Relaxed surfaces of Ca4Sb2O (I4/mmm)

Miller indices refer to the conventional cell with roughly a = 4.7 Å, c = 16.3 Å. A slab's termination, or an adsorbate's site, needn't be the most stable one. Unless it was free, the lattice is the bulk crystal's, which may come from another functional.

A (001) slab (12 Ca, 3 O and 6 Sb atoms), relaxed in r2SCAN+rVV10 with the first 7 atoms held:
21
Lattice="4.6686 0 0 0 4.6686 0 0 0 36.5778" pbc="T T F"
Ca 2.334 2.334 15.614
Sb 0 0 16.032
Ca 2.334 0 18.289
Ca 0 2.334 18.289
O 2.334 2.334 18.289
Sb 0 0 20.546
Ca 2.334 2.334 20.964
Ca 0 0 7.608
Sb 2.334 2.334 7.864
O 0 0 10.076
Ca 2.334 0 10.144
Ca 0 2.334 10.144
Sb 2.334 2.334 12.433
Ca 0 0 12.875
Ca 0 0 23.703
Sb 2.334 2.334 24.145
Ca 2.334 0 26.434
Ca 0 2.334 26.434
O 0 0 26.501
Sb 2.334 2.334 28.714
Ca 0 0 28.97
